Relaxed crystal structures

Ru2IrO7 (P42/mmc), relaxed in r2SCAN+rVV10:
{"group": "P4_2/mmc", "cell": {"a": 6.225, "c": 5.626}, "sites": [["Ru", "4j", 0.2598, 0, 0], ["Ir", "2b", 0.5, 0.5, 0], ["O", "2e", 0, 0, 0.25], ["O", "4i", 0, 0.5, 0.2934], ["O", "8q", 0.2774, 0.2974, 0]]}

Ru2IrO7 (C2/c), relaxed in r2SCAN+rVV10:
{"group": "C2/c", "cell": {"a": 17.064, "b": 4.63, "c": 5.304, "beta": 93.46}, "sites": [["Ir", "4c", 0.25, 0.25, 0], ["Ru", "8f", 0.4025, 0.256, 0.6937], ["O", "8f", 0.2916, 0.5794, 0.1925], ["O", "8f", 0.3562, 0.0731, -0.0073], ["O", "8f", 0.431, 0.5649, 0.9035], ["O", "4e", 0.5, 0.0746, 0.75]]}

Ru2IrO7 (Pnna), relaxed in r2SCAN+rVV10:
{"group": "Pnna", "cell": {"a": 5.497, "b": 17.221, "c": 4.419}, "sites": [["Ir", "4d", 0.0379, 0.25, 0.25], ["Ru", "8e", 0.7443, 0.4038, 0.2547], ["O", "8e", 0.2769, 0.2988, 0.5185], ["O", "8e", 0.0128, 0.3514, 0.0264], ["O", "8e", 0.9824, 0.4359, 0.5209], ["O", "4c", 0.75, 0.5, 0.0428]]}

Ru2IrO7 (P21/c), relaxed in r2SCAN+rVV10:
{"group": "P2_1/c", "cell": {"a": 7.581, "b": 4.494, "c": 14.038, "beta": 114.02}, "sites": [["Ru", "4e", 0.4119, 0.0025, 0.137], ["Ir", "4e", 0.8547, 0.0111, 0.2854], ["Ru", "4e", 0.2808, 0.0092, 0.4306], ["O", "4e", 0.9544, 0.3057, 0.0973], ["O", "4e", 0.3873, 0.3032, 0.236], ["O", "4e", 0.7984, 0.2959, 0.3634], ["O", "4e", 0.2609, 0.2857, 0.52], ["O", "4e", 0.6597, 0.2972, 0.6555], ["O", "4e", 0.0994, 0.2886, 0.8032], ["O", "4e", 0.5343, 0.2953, 0.9482]]}

Ru2IrO7 (P21/c), relaxed in r2SCAN+rVV10:
{"group": "P2_1/c", "cell": {"a": 9.614, "b": 4.522, "c": 10.198, "beta": 98.63}, "sites": [["Ru", "4e", 0.1347, 0.0004, 0.2695], ["Ru", "4e", 0.281, 0.0094, 0.5614], ["Ir", "4e", 0.4286, -0.0025, 0.8529], ["O", "4e", 0.855, 0.3197, 0.0626], ["O", "4e", 0.0067, 0.2756, 0.3202], ["O", "4e", 0.1659, 0.2866, 0.6192], ["O", "4e", 0.2971, 0.2956, 0.8921], ["O", "4e", 0.4417, 0.3084, 0.1824], ["O", "4e", 0.5811, 0.303, 0.4757], ["O", "4e", 0.72, 0.2937, 0.7698]]}

Ru2IrO7 (Cc), relaxed in r2SCAN+rVV10:
{"group": "Cc", "cell": {"a": 17.072, "b": 4.619, "c": 5.3, "beta": 94.06}, "sites": [["Ru", "4a", 0.25, 0.2517, 0], ["Ru", "4a", 0.4019, 0.2548, 0.6989], ["Ir", "4a", 0.0983, 0.2411, 0.2995], ["O", "4a", 0.2903, 0.5762, 0.1966], ["O", "4a", 0.2071, 0.9236, 0.8031], ["O", "4a", 0.3547, 0.0707, 0.998], ["O", "4a", 0.1428, 0.4272, 0.0024], ["O", "4a", 0.4299, 0.5617, 0.9113], ["O", "4a", 0.0632, 0.9322, 0.0929], ["O", "4a", 0.4981, 0.0666, 0.7518]]}

Ru2IrO7 (P21/c), relaxed in r2SCAN+rVV10:
{"group": "P2_1/c", "cell": {"a": 17.058, "b": 4.641, "c": 5.297, "beta": 93.48}, "sites": [["Ir", "4e", 0.075, 0.0002, 0.8413], ["Ru", "4e", 0.2277, 0.0062, 0.5344], ["Ru", "4e", 0.4231, 0.0058, 0.6482], ["O", "4e", 0.0314, 0.6773, 0.6426], ["O", "4e", 0.1167, 0.3289, 0.034], ["O", "4e", 0.1808, 0.8216, 0.8316], ["O", "4e", 0.2561, 0.3137, 0.7447], ["O", "4e", 0.3249, 0.8263, 0.5897], ["O", "4e", 0.3953, 0.3191, 0.4412], ["O", "4e", 0.4661, 0.8328, 0.3399]]}

Ru2IrO7 (P21/c), relaxed in r2SCAN+rVV10:
{"group": "P2_1/c", "cell": {"a": 17.509, "b": 4.441, "c": 5.461, "beta": 92.06}, "sites": [["Ru", "4e", 0.0732, -0.0009, 0.8457], ["Ir", "4e", 0.2205, -0.0001, 0.5358], ["Ru", "4e", 0.3752, -0.0052, 0.241], ["O", "4e", 0.0277, 0.6978, 0.6331], ["O", "4e", 0.1192, 0.3029, 0.0605], ["O", "4e", 0.1743, 0.6964, 0.3216], ["O", "4e", 0.2657, 0.3051, 0.7518], ["O", "4e", 0.3191, 0.7157, 0.0045], ["O", "4e", 0.4037, 0.2734, 0.4802], ["O", "4e", 0.4491, 0.7511, 0.2662]]}

Ru2IrO7 (Pnma), relaxed in r2SCAN+rVV10:
{"group": "Pnma", "cell": {"a": 5.337, "b": 17.123, "c": 4.607}, "sites": [["Ir", "4a", 0, 0, 0], ["Ru", "8d", 0.669, 0.1519, 0.0052], ["O", "8d", 0.1871, 0.042, 0.3269], ["O", "8d", 0.9717, 0.1053, 0.8177], ["O", "8d", 0.8796, 0.181, 0.3063], ["O", "4c", 0.6875, 0.25, 0.8183]]}

IrSb2O7 (Pnma), no spin, relaxed in r2SCAN+rVV10:
{"group": "Pnma", "cell": {"a": 5.401, "b": 17.496, "c": 4.741}, "sites": [["Ir", "4a", 0, 0, 0], ["Sb", "8d", 0.668, 0.1512, 0.0053], ["O", "8d", 0.1861, 0.0383, 0.3324], ["O", "8d", 0.9702, 0.1045, 0.8218], ["O", "8d", 0.8526, 0.1733, 0.3405], ["O", "4c", 0.7151, 0.25, 0.8344]]}

Ru2IrO7 (P21212), relaxed in r2SCAN+rVV10:
{"group": "P2_12_12", "cell": {"a": 4.394, "b": 4.592, "c": 20.687}, "sites": [["Ru", "2a", 0, 0, 0.1915], ["Ru", "2a", 0, 0, 0.7347], ["Ru", "2b", 0, 0.5, 0.388], ["Ru", "2b", 0, 0.5, 0.5399], ["Ir", "2a", 0, 0, 0.0385], ["Ir", "2a", 0, 0, 0.8867], ["O", "4c", 0.2026, 0.8168, 0.9622], ["O", "4c", 0.2044, 0.8182, 0.1142], ["O", "4c", 0.2111, 0.8212, 0.8128], ["O", "4c", 0.2194, 0.3287, 0.4652], ["O", "4c", 0.2282, 0.807, 0.2543], ["O", "4c", 0.2333, 0.3115, 0.6018], ["O", "4c", 0.2502, 0.8225, 0.6739]]}
